Relaxed structures from a DFT study of tricarbonyl(1,3-cyclohexadiene)ruthenium adsorbed on amorphous SiO2 with 4.1 Si-CH3 per nm²

They can include metastable forms and reference structures, such as a clean host or a free molecule. Learned potentials proposed many of the starting structures, and made any amorphous part.

A slab (C15H32O57RuSi29), relaxed in r2SCAN+rVV10 with the first 34 atoms held:
134
Lattice="12.0481 0 0 -0.1842 12.0409 0 0 0 32" pbc="T T F"
H 6.495 8.504 5
H 1.397 2.37 5.221
H 5.891 4.253 5.189
H 11.44 11.547 5.236
O 0.269 11.591 5.618
O 0.771 2.226 5.933
O 8.161 3.645 6.092
H 10.633 4.226 6.212
Si 6.606 3.958 6.436
Si 6.571 8.685 6.449
Si 0.771 0.764 6.654
O 7.192 10.182 6.744
H 2.94 4.14 6.884
Si 9.444 3.98 7.027
O 5.941 2.668 7.147
O 7.549 7.546 7.092
O 5.076 8.57 7.086
O 2.237 0.405 7.21
O 6.488 5.182 7.481
O 9.145 0.083 7.704
O 11.695 0.874 7.784
O 9.067 5.368 7.81
O 3.884 10.753 7.875
O 9.703 2.679 7.951
Si 7.654 6.183 7.968
Si 7.948 10.878 8
Si 3.326 0.06 8.346
Si 10.2 1.178 8.301
Si 4.285 9.267 8.312
O 8.806 9.659 8.647
O 2.967 8.441 8.835
O 6.863 11.426 9.101
O 5.329 9.28 9.562
O 2.308 11.819 9.685
Si 2.995 4.307 8.335
O 2.993 5.902 8.48
O 4.47 1.164 8.658
Si 5.355 2.519 8.666
O 4.363 3.743 8.984
O 1.772 3.639 9.168
O 7.331 6.454 9.528
Si 2.85 7.032 9.595
O 6.509 2.625 9.818
O 10.33 1.085 9.901
Si 9.223 9.483 10.203
O 1.421 6.825 10.337
O 10.705 10.039 10.433
O 11.701 3.275 10.578
O 4.145 7.032 10.586
Si 1.273 3.346 10.685
O 9.042 7.973 10.718
Si 7.107 11.456 10.71
O 9.014 3.141 10.824
Si 10.438 2.333 10.931
Si 4.983 8.398 10.917
Si 7.568 2.408 11.028
Si 7.705 7.084 10.965
Si 2.022 0.326 11.127
O 7.922 0.841 11.062
O 8.205 10.357 11.093
O 1.964 1.957 11.199
O 0.334 11.861 11.345
O 6.425 7.958 11.514
O 1.639 4.603 11.679
Si 11.465 10.606 11.738
O 5.886 11.224 11.745
Si 1.162 6.164 11.803
O 3.977 9.255 11.853
O 8.064 5.986 12.072
O 0.357 9.367 12.176
O 2.784 11.669 12.25
O 10.739 1.766 12.402
O 11.707 6.229 12.425
O 7.055 2.716 12.544
O 1.948 7.202 12.803
Si 3.379 10.313 12.929
O 10.423 11.182 12.858
H 10.406 4.32 13.154
H 8.943 3.43 13.298
Si 1.164 8.555 13.322
Si 5.997 11.185 13.402
Si 10.328 0.641 13.494
Si 8.569 5.828 13.626
C 9.495 4.236 13.746
H 7.086 9.056 13.712
H 8.306 10.318 13.708
O 8.762 0.943 13.83
O 3.329 2.885 13.774
O 6.219 0.663 13.946
Si 7.364 1.798 13.893
O 2.269 9.586 13.869
O 4.558 10.677 13.947
Si 11.32 6.66 13.991
O 9.723 6.949 14.007
C 7.303 10.071 14.046
O 0.045 8.062 14.375
H 6.309 5.365 14.46
H 6.7 7.076 14.589
C 7.102 6.069 14.721
H 0.361 0.777 14.778
H 9.773 3.968 14.764
H -0.018 4.404 14.796
C 3.252 2.751 14.909
C 11.342 0.816 15.014
H 7.279 10.084 15.138
C -0.061 5.418 15.192
H 11.143 1.764 15.515
C 7.184 2.715 15.476
H 0.956 5.718 15.456
H 6.149 3.049 15.586
H 7.839 3.566 15.624
H 11.127 0.009 15.718
H 2.395 11.889 15.695
H 7.34 5.944 15.779
H 4.987 0.396 15.992
H 11.409 5.394 16.118
H 7.379 1.992 16.273
C 2.881 0.264 16.652
C 4.272 0.578 16.783
Ru 3.16 2.474 16.806
C 1.338 2.869 17.191
C 3.928 4.185 17.174
O 4.397 5.205 17.413
O 0.251 3.038 17.521
H 0.856 11.886 17.651
C 1.926 11.798 17.85
C 4.613 1.302 17.95
H 2.128 10.728 17.974
H 5.614 1.69 18.101
C 3.516 1.605 18.821
C 2.49 0.532 19.122
H 1.609 0.994 19.571
H 3.724 2.292 19.636
H 2.716 11.893 19.878

A slab (C15H32O57RuSi29), relaxed in r2SCAN+rVV10 with the first 34 atoms held:
134
Lattice="12.0481 0 0 -0.1842 12.0409 0 0 0 32" pbc="T T F"
H 6.495 8.504 5
H 1.397 2.37 5.221
H 5.891 4.253 5.189
H 11.44 11.547 5.236
O 0.269 11.591 5.618
O 0.771 2.226 5.933
O 8.161 3.645 6.092
H 10.633 4.226 6.212
Si 6.606 3.958 6.436
Si 6.571 8.685 6.449
Si 0.771 0.764 6.654
O 7.192 10.182 6.744
H 2.94 4.14 6.884
Si 9.444 3.98 7.027
O 5.941 2.668 7.147
O 7.549 7.546 7.092
O 5.076 8.57 7.086
O 2.237 0.405 7.21
O 6.488 5.182 7.481
O 9.145 0.083 7.704
O 11.695 0.874 7.784
O 9.067 5.368 7.81
O 3.884 10.753 7.875
O 9.703 2.679 7.951
Si 7.654 6.183 7.968
Si 7.948 10.878 8
Si 3.326 0.06 8.346
Si 10.2 1.178 8.301
Si 4.285 9.267 8.312
O 8.806 9.659 8.647
O 2.967 8.441 8.835
O 6.863 11.426 9.101
O 5.329 9.28 9.562
O 2.308 11.819 9.685
Si 2.995 4.307 8.335
O 2.991 5.901 8.476
O 4.469 1.164 8.658
Si 5.355 2.518 8.666
O 4.364 3.744 8.985
O 1.774 3.639 9.172
O 7.333 6.453 9.528
Si 2.85 7.03 9.593
O 6.512 2.622 9.814
O 10.331 1.086 9.901
Si 9.223 9.484 10.204
O 1.423 6.819 10.338
O 10.703 10.043 10.44
O 11.706 3.273 10.584
O 4.149 7.027 10.58
Si 1.277 3.344 10.689
O 9.044 7.973 10.716
Si 7.105 11.454 10.71
O 9.014 3.141 10.821
Si 10.438 2.334 10.933
Si 4.984 8.393 10.914
Si 7.569 2.407 11.027
Si 7.708 7.084 10.966
Si 2.021 0.325 11.128
O 7.921 0.839 11.067
O 8.203 10.355 11.093
O 1.971 1.957 11.204
O 0.332 11.865 11.35
O 6.426 7.957 11.513
O 1.649 4.599 11.684
Si 11.458 10.614 11.747
O 5.881 11.218 11.74
Si 1.168 6.161 11.806
O 3.973 9.244 11.85
O 8.069 5.99 12.076
O 0.347 9.374 12.193
O 2.784 11.658 12.244
O 10.73 1.771 12.407
O 11.715 6.22 12.434
O 7.051 2.72 12.538
O 1.951 7.207 12.799
Si 3.38 10.306 12.922
O 10.413 11.193 12.863
H 10.398 4.313 13.177
H 8.923 3.441 13.304
Si 1.163 8.554 13.325
Si 5.995 11.186 13.398
Si 10.318 0.652 13.504
Si 8.57 5.838 13.631
H 7.097 9.063 13.705
H 8.309 10.333 13.715
C 9.48 4.239 13.76
O 6.211 0.664 13.931
O 8.756 0.963 13.851
Si 7.348 1.807 13.894
O 2.273 9.583 13.871
O 4.559 10.667 13.942
Si 11.326 6.652 14
O 9.732 6.953 14.009
C 7.305 10.078 14.044
O 3.271 2.329 14.113
O 0.057 8.051 14.386
H 6.296 5.424 14.451
H 6.736 7.122 14.611
C 7.107 6.101 14.726
H 0.357 0.714 14.783
H 9.744 3.966 14.78
H -0.032 4.392 14.814
C 11.342 0.82 15.018
H 7.274 10.087 15.137
C 3.196 2.059 15.223
C -0.068 5.407 15.206
H 11.196 1.793 15.491
C 7.111 2.744 15.457
H 6.105 3.168 15.465
H 0.95 5.701 15.472
H 11.085 0.049 15.747
H 7.819 3.539 15.662
H 7.341 5.949 15.781
H 2.929 10.994 15.97
H 11.399 5.39 16.131
H 5.343 0.046 16.221
H 7.159 2.022 16.276
C 3.209 11.502 16.884
C 4.678 0.065 17.077
Ru 3.099 1.634 17.096
C 1.427 2.521 17.343
O 0.425 3.037 17.561
C 4.256 2.99 17.765
H 1.244 11.425 17.831
C 2.276 11.742 17.919
O 4.988 3.749 18.216
C 5.158 12.026 18.434
H 6.155 0.714 18.481
H 5.625 11.039 18.545
C 2.95 0.506 19.002
C 4.33 0.232 19.562
H 2.212 0.834 19.727
H 4.64 1.077 20.181
H 4.095 11.405 20.23

A slab (C15H32O57RuSi29), relaxed in r2SCAN+rVV10 with the first 34 atoms held:
134
Lattice="12.0481 0 0 -0.1842 12.0409 0 0 0 32" pbc="T T F"
H 6.495 8.504 5
H 1.397 2.37 5.221
H 5.891 4.253 5.189
H 11.44 11.547 5.236
O 0.269 11.591 5.618
O 0.771 2.226 5.933
O 8.161 3.645 6.092
H 10.633 4.226 6.212
Si 6.606 3.958 6.436
Si 6.571 8.685 6.449
Si 0.771 0.764 6.654
O 7.192 10.182 6.744
H 2.94 4.14 6.884
Si 9.444 3.98 7.027
O 5.941 2.668 7.147
O 7.549 7.546 7.092
O 5.076 8.57 7.086
O 2.237 0.405 7.21
O 6.488 5.182 7.481
O 9.145 0.083 7.704
O 11.695 0.874 7.784
O 9.067 5.368 7.81
O 3.884 10.753 7.875
O 9.703 2.679 7.951
Si 7.654 6.183 7.968
Si 7.948 10.878 8
Si 3.326 0.06 8.346
Si 10.2 1.178 8.301
Si 4.285 9.267 8.312
O 8.806 9.659 8.647
O 2.967 8.441 8.835
O 6.863 11.426 9.101
O 5.329 9.28 9.562
O 2.308 11.819 9.685
Si 2.992 4.307 8.336
O 2.986 5.902 8.48
O 4.469 1.166 8.661
Si 5.355 2.521 8.666
O 4.362 3.745 8.984
O 1.775 3.637 9.18
O 7.327 6.463 9.524
Si 2.852 7.032 9.597
O 6.513 2.64 9.812
O 10.332 1.082 9.901
Si 9.228 9.486 10.202
O 1.429 6.818 10.349
O 10.714 10.039 10.422
O 11.712 3.262 10.599
O 4.152 7.028 10.582
Si 1.282 3.343 10.698
O 9.043 7.977 10.721
Si 7.108 11.457 10.71
O 9.023 3.139 10.827
Si 10.442 2.322 10.942
Si 4.984 8.398 10.916
Si 7.57 2.416 11.023
Si 7.704 7.088 10.963
Si 2.03 0.325 11.13
O 7.912 0.848 11.051
O 8.216 10.367 11.092
O 1.988 1.96 11.22
O 0.339 11.87 11.347
O 6.426 7.963 11.517
O 1.651 4.598 11.697
Si 11.476 10.605 11.727
O 5.891 11.216 11.747
Si 1.169 6.162 11.816
O 3.967 9.249 11.846
O 8.058 5.975 12.056
O 0.385 9.37 12.145
O 2.798 11.67 12.248
O 10.736 1.746 12.411
O 11.713 6.225 12.433
O 7.049 2.73 12.536
O 1.951 7.202 12.817
O 10.429 11.163 12.849
Si 3.383 10.308 12.928
H 10.423 4.329 13.123
H 8.975 3.415 13.302
Si 1.164 8.564 13.314
Si 5.995 11.197 13.408
Si 10.3 0.614 13.489
Si 8.572 5.819 13.607
C 9.52 4.238 13.727
H 8.303 10.3 13.679
O 8.725 0.91 13.78
H 7.054 9.072 13.8
O 6.179 0.685 13.925
Si 7.349 1.795 13.877
O 2.268 9.592 13.869
O 4.567 10.653 13.945
H 3.582 2.33 13.971
Si 11.305 6.682 13.989
O 9.706 6.962 13.978
C 7.309 10.098 14.066
H 1.919 2.611 14.444
H 6.313 5.343 14.423
O 0.024 8.091 14.351
H 6.709 7.051 14.591
H 9.817 3.987 14.744
C 7.105 6.04 14.706
C 2.916 2.399 14.841
H 0.022 4.462 14.841
H 0.27 0.712 14.88
H 2.444 0.247 15.014
C 11.243 0.786 15.049
C 11.944 5.47 15.234
H 7.33 10.17 15.157
H 4.207 4.08 15.349
H 11.042 1.749 15.518
C 7.229 2.71 15.466
C 2.909 1.066 15.556
H 6.245 3.17 15.564
H 7.983 3.469 15.636
H 0.869 5.829 15.575
H 10.967 0 15.756
C 3.372 3.519 15.789
H 7.342 5.89 15.76
H 2.572 4.246 15.937
H 11.301 5.408 16.113
H 7.313 1.961 16.258
C 4.038 0.703 16.363
H 4.257 11.74 16.394
C 3.786 2.965 17.137
C 4.507 1.73 17.212
O 11.986 3.08 17.543
C 0.847 2.381 17.607
Ru 2.414 1.307 17.711
O 0.883 10.605 17.794
C 1.395 11.629 17.804
H 5.281 1.545 17.947
H 4.023 3.709 17.892
C 2.668 1.438 19.606
O 2.838 1.535 20.735

A slab (C15H32O57RuSi29), relaxed in r2SCAN+rVV10 with the first 34 atoms held:
134
Lattice="12.0481 0 0 -0.1842 12.0409 0 0 0 32" pbc="T T F"
H 6.495 8.504 5
H 1.397 2.37 5.221
H 5.891 4.253 5.189
H 11.44 11.547 5.236
O 0.269 11.591 5.618
O 0.771 2.226 5.933
O 8.161 3.645 6.092
H 10.633 4.226 6.212
Si 6.606 3.958 6.436
Si 6.571 8.685 6.449
Si 0.771 0.764 6.654
O 7.192 10.182 6.744
H 2.94 4.14 6.884
Si 9.444 3.98 7.027
O 5.941 2.668 7.147
O 7.549 7.546 7.092
O 5.076 8.57 7.086
O 2.237 0.405 7.21
O 6.488 5.182 7.481
O 9.145 0.083 7.704
O 11.695 0.874 7.784
O 9.067 5.368 7.81
O 3.884 10.753 7.875
O 9.703 2.679 7.951
Si 7.654 6.183 7.968
Si 7.948 10.878 8
Si 3.326 0.06 8.346
Si 10.2 1.178 8.301
Si 4.285 9.267 8.312
O 8.806 9.659 8.647
O 2.967 8.441 8.835
O 6.863 11.426 9.101
O 5.329 9.28 9.562
O 2.308 11.819 9.685
Si 2.999 4.309 8.336
O 2.997 5.903 8.478
O 4.469 1.165 8.66
Si 5.358 2.518 8.667
O 4.367 3.744 8.985
O 1.782 3.643 9.182
O 7.325 6.461 9.524
Si 2.851 7.031 9.597
O 6.515 2.628 9.815
O 10.336 1.083 9.901
Si 9.228 9.482 10.201
O 1.425 6.805 10.341
O 10.713 10.035 10.42
O 11.713 3.268 10.59
O 4.146 7.033 10.587
Si 1.283 3.345 10.696
O 9.042 7.973 10.717
Si 7.11 11.454 10.711
O 9.025 3.137 10.823
Si 10.446 2.326 10.937
Si 4.982 8.401 10.919
Si 7.575 2.408 11.024
Si 7.7 7.089 10.961
Si 2.03 0.326 11.13
O 7.925 0.841 11.056
O 8.216 10.361 11.091
O 1.985 1.961 11.221
O 0.339 11.869 11.341
O 6.425 7.967 11.514
O 1.65 4.594 11.705
Si 11.476 10.604 11.723
O 5.894 11.218 11.749
Si 1.17 6.161 11.816
O 3.97 9.258 11.847
O 8.048 5.979 12.059
O 0.38 9.37 12.149
O 2.796 11.674 12.251
O 10.748 1.756 12.407
O 11.719 6.213 12.449
O 7.062 2.72 12.539
O 1.95 7.21 12.801
O 10.429 11.168 12.843
Si 3.386 10.314 12.932
H 10.426 4.329 13.139
H 8.944 3.459 13.257
Si 1.172 8.567 13.312
Si 6.003 11.19 13.41
Si 10.326 0.621 13.487
Si 8.571 5.839 13.606
C 9.507 4.25 13.719
H 8.311 10.301 13.693
O 8.762 0.929 13.813
H 7.07 9.059 13.764
O 6.215 0.675 13.932
Si 7.373 1.796 13.888
O 2.27 9.597 13.868
O 4.569 10.667 13.946
Si 11.294 6.699 13.989
O 9.701 6.994 13.956
C 7.312 10.081 14.059
O 0.036 8.093 14.355
H 6.351 5.317 14.476
H 4.127 2.532 14.628
H 6.684 7.037 14.603
H 1.754 3.286 14.659
H 9.763 3.964 14.736
C 7.123 6.045 14.726
H 0.339 0.652 14.815
C 11.321 0.768 15.023
H 11.839 4.466 14.966
O 3.902 6.392 15.021
H 7.312 10.128 15.151
C 11.877 5.507 15.277
H 11.172 1.739 15.498
C 3.565 2.376 15.544
C 7.217 2.722 15.465
C 2.212 2.836 15.533
H 6.215 3.147 15.546
H 0.864 5.75 15.528
H 7.935 3.515 15.636
H 3.655 0.25 15.707
C 3.699 5.521 15.738
H 10.853 12.034 15.738
H 7.386 5.923 15.779
H 11.291 5.616 16.193
C 3.92 1.123 16.314
H 7.321 1.992 16.273
H 5.002 1.072 16.44
C 1.552 2.798 16.785
H 0.564 3.221 16.917
Ru 3.297 4.101 16.962
H 2.577 0.188 17.749
C 3.207 1.082 17.673
C 2.344 2.308 17.874
C 4.972 3.923 17.861
C 2.468 5.323 18.171
O 5.96 3.763 18.42
H 3.931 1.015 18.488
H 1.916 2.42 18.865
O 1.946 6.025 18.912

A slab (C15H32O57RuSi29), relaxed in r2SCAN+rVV10 with the first 34 atoms held:
134
Lattice="12.0481 0 0 -0.1842 12.0409 0 0 0 32" pbc="T T F"
H 6.495 8.504 5
H 1.397 2.37 5.221
H 5.891 4.253 5.189
H 11.44 11.547 5.236
O 0.269 11.591 5.618
O 0.771 2.226 5.933
O 8.161 3.645 6.092
H 10.633 4.226 6.212
Si 6.606 3.958 6.436
Si 6.571 8.685 6.449
Si 0.771 0.764 6.654
O 7.192 10.182 6.744
H 2.94 4.14 6.884
Si 9.444 3.98 7.027
O 5.941 2.668 7.147
O 7.549 7.546 7.092
O 5.076 8.57 7.086
O 2.237 0.405 7.21
O 6.488 5.182 7.481
O 9.145 0.083 7.704
O 11.695 0.874 7.784
O 9.067 5.368 7.81
O 3.884 10.753 7.875
O 9.703 2.679 7.951
Si 7.654 6.183 7.968
Si 7.948 10.878 8
Si 3.326 0.06 8.346
Si 10.2 1.178 8.301
Si 4.285 9.267 8.312
O 8.806 9.659 8.647
O 2.967 8.441 8.835
O 6.863 11.426 9.101
O 5.329 9.28 9.562
O 2.308 11.819 9.685
Si 2.991 4.307 8.339
O 2.97 5.9 8.5
O 4.469 1.168 8.66
Si 5.358 2.522 8.67
O 4.365 3.75 8.983
O 1.778 3.625 9.179
O 7.311 6.475 9.515
Si 2.843 7.037 9.612
O 6.508 2.639 9.829
O 10.337 1.085 9.9
Si 9.244 9.492 10.195
O 1.427 6.82 10.384
O 10.733 10.029 10.415
O 11.715 3.268 10.603
O 4.151 7.037 10.59
Si 1.286 3.336 10.699
O 9.052 7.978 10.705
Si 7.112 11.447 10.714
O 9.024 3.136 10.834
Si 10.446 2.322 10.944
Si 7.699 7.119 10.935
Si 4.979 8.411 10.922
O 7.918 0.84 11.047
Si 7.574 2.404 11.037
Si 2.037 0.321 11.133
O 8.237 10.37 11.087
O 1.987 1.955 11.221
O 0.35 11.855 11.346
O 6.43 7.98 11.512
O 1.673 4.588 11.697
Si 11.495 10.587 11.726
O 5.911 11.189 11.761
Si 1.184 6.145 11.852
O 3.964 9.253 11.854
O 8.046 5.978 12.011
O 0.391 9.341 12.144
O 2.803 11.67 12.251
O 10.745 1.745 12.41
O 11.747 6.165 12.523
O 7.081 2.703 12.562
H 5.846 5.568 12.657
O 1.97 7.193 12.839
Si 3.389 10.316 12.943
O 10.457 11.145 12.854
H 8.898 3.484 13.275
H 10.42 4.297 13.268
Si 1.179 8.557 13.323
Si 6.013 11.166 13.43
Si 10.343 0.6 13.491
Si 8.597 5.864 13.53
H 4.367 6.093 13.524
C 5.286 5.508 13.587
H 8.287 10.177 13.617
H 4.97 4.469 13.726
O 8.77 0.868 13.79
C 9.451 4.265 13.766
O 6.223 0.659 13.933
Si 7.397 1.758 13.905
O 9.677 7.037 13.872
O 2.27 9.594 13.874
Si 11.268 6.71 14.032
H 6.996 9.022 13.969
O 4.57 10.66 13.953
C 7.317 10.059 14.094
O 0.038 8.091 14.366
H 2.881 4.294 14.468
O 7.361 6.093 14.601
H 0.364 0.692 14.794
H 9.602 4.019 14.812
C 6.056 5.909 14.804
C 11.347 0.793 15.016
H 11.853 4.544 15.119
H 7.422 10.241 15.166
H 4.595 3.023 15.411
C 11.65 5.566 15.431
H 2.633 6.562 15.444
H 11.189 1.774 15.471
C 7.357 2.659 15.509
H 6.915 3.654 15.486
C 2.882 4.359 15.559
H 11.088 0.031 15.753
H 8.351 2.74 15.949
H 1.878 4.058 15.878
C 3.144 5.788 16.011
H 0.48 5.94 15.957
H 10.821 5.55 16.142
H 6.75 2.055 16.186
C 3.91 3.403 16.174
H 3.413 2.516 16.589
Ru 5.261 6.148 16.6
C 5.281 8.054 16.625
O 5.322 9.201 16.676
C 4.699 4.106 17.259
C 3.229 5.995 17.435
C 6.96 6.049 17.411
H 5.461 3.5 17.739
O 8.008 5.905 17.869
H 2.784 6.839 17.95
C 4.045 5.069 18.112
H 4.258 5.161 19.17
